Relaxed surfaces of TiIn4Pd5 (Cmmm)

Miller indices refer to the conventional cell with roughly a = 4.6 Å, b = 22.9 Å, c = 3.2 Å. A slab's termination, or an adsorbate's site, needn't be the most stable one. Unless it was free, the lattice is the bulk crystal's, which may come from another functional.

A (010) slab with O added as an adsorbate (16 In, 1 O, 20 Pd and 4 Ti atoms), relaxed in r2SCAN with the first 24 atoms held:
41
Lattice="3.661 5.267 0 -7.5775 5.267 0 0 0 24.0761" pbc="T T F"
In -1.894 1.317 5.978
In -5.683 3.95 5.978
In -0.064 3.95 5.978
In -3.853 6.584 5.978
Pd 0.916 1.316 6.257
Pd -2.873 3.95 6.257
Pd 2.746 3.95 6.257
Pd -1.042 6.583 6.257
In 0 0 8.489
In -3.789 2.634 8.489
In 1.83 2.634 8.489
In -1.958 5.267 8.489
Pd -0.979 2.634 8.692
Pd -4.768 5.267 8.692
Pd 0.851 5.267 8.692
Pd -2.938 7.901 8.692
Ti -1.894 1.317 10.788
Pd 0.915 1.317 10.788
Ti -5.683 3.95 10.788
Pd -2.874 3.95 10.788
Ti -0.064 3.95 10.788
Pd 2.746 3.95 10.788
Ti -3.853 6.584 10.788
Pd -1.043 6.584 10.788
Pd -0.991 2.642 12.91
Pd -4.73 5.24 12.868
Pd 0.887 5.241 12.925
Pd -2.894 7.871 12.937
In -7.542 5.258 13.04
In -5.725 7.87 13.039
In -1.933 5.27 13.063
In -0.121 7.874 13.063
Pd -2.918 3.98 15.225
Pd 2.722 3.966 15.207
Pd 0.863 1.352 15.303
Pd -1.337 6.788 15.289
In -0.103 3.89 15.646
In -5.759 4.058 15.636
In -3.981 6.616 15.637
In -1.852 1.372 15.651
O 0.167 5.74 16.544

A (010) slab with CO added as an adsorbate (1 C, 16 In, 1 O, 20 Pd and 4 Ti atoms), relaxed in r2SCAN with the first 24 atoms held:
42
Lattice="3.661 5.267 0 -7.5775 5.267 0 0 0 24.0761" pbc="T T F"
In -1.894 1.317 5.978
In -5.683 3.95 5.978
In -0.064 3.95 5.978
In -3.853 6.584 5.978
Pd 0.916 1.316 6.257
Pd -2.873 3.95 6.257
Pd 2.746 3.95 6.257
Pd -1.042 6.583 6.257
In 0 0 8.489
In -3.789 2.634 8.489
In 1.83 2.634 8.489
In -1.958 5.267 8.489
Pd -0.979 2.634 8.692
Pd -4.768 5.267 8.692
Pd 0.851 5.267 8.692
Pd -2.938 7.901 8.692
Ti -1.894 1.317 10.788
Pd 0.915 1.317 10.788
Ti -5.683 3.95 10.788
Pd -2.874 3.95 10.788
Ti -0.064 3.95 10.788
Pd 2.746 3.95 10.788
Ti -3.853 6.584 10.788
Pd -1.043 6.584 10.788
Pd -1.013 2.658 12.931
Pd -4.768 5.268 12.928
Pd 0.814 5.294 12.86
Pd -2.937 7.901 12.861
In 1.816 2.649 13.059
In -3.789 2.67 13.121
In -1.992 5.256 13.121
In 3.641 5.276 13.059
Pd 0.908 1.321 15.289
Pd 2.738 3.957 15.316
Pd -1.058 6.594 15.29
In -0.028 3.958 15.531
In 1.771 6.547 15.532
In -3.877 6.628 15.53
In -2.072 9.224 15.53
Pd -2.88 3.955 15.681
C -2.882 3.954 17.612
O -2.89 3.954 18.753

A (010) slab (16 In, 20 Pd and 4 Ti atoms), relaxed in r2SCAN with the first 24 atoms held:
40
Lattice="3.661 5.267 0 -7.5775 5.267 0 0 0 24.0761" pbc="T T F"
In -1.894 1.317 5.978
In -5.683 3.95 5.978
In -0.064 3.95 5.978
In -3.853 6.584 5.978
Pd 0.916 1.316 6.257
Pd -2.873 3.95 6.257
Pd 2.746 3.95 6.257
Pd -1.042 6.583 6.257
In 0 0 8.489
In -3.789 2.634 8.489
In 1.83 2.634 8.489
In -1.958 5.267 8.489
Pd -0.979 2.634 8.692
Pd -4.768 5.267 8.692
Pd 0.851 5.267 8.692
Pd -2.938 7.901 8.692
Ti -1.894 1.317 10.788
Pd 0.915 1.317 10.788
Ti -5.683 3.95 10.788
Pd -2.874 3.95 10.788
Ti -0.064 3.95 10.788
Pd 2.746 3.95 10.788
Ti -3.853 6.584 10.788
Pd -1.043 6.584 10.788
Pd -0.977 2.633 12.863
Pd -4.763 5.265 12.864
Pd 0.852 5.267 12.873
Pd -2.932 7.897 12.873
In -3.783 2.635 13.097
In -7.575 5.265 13.092
In -1.957 5.263 13.097
In -5.744 7.899 13.092
Pd -2.871 3.949 15.336
Pd -6.66 6.581 15.321
Pd -1.04 6.582 15.325
Pd -4.829 9.216 15.322
In -0.062 3.95 15.612
In -3.849 6.582 15.612
In 1.767 6.582 15.613
In -2.019 9.213 15.613
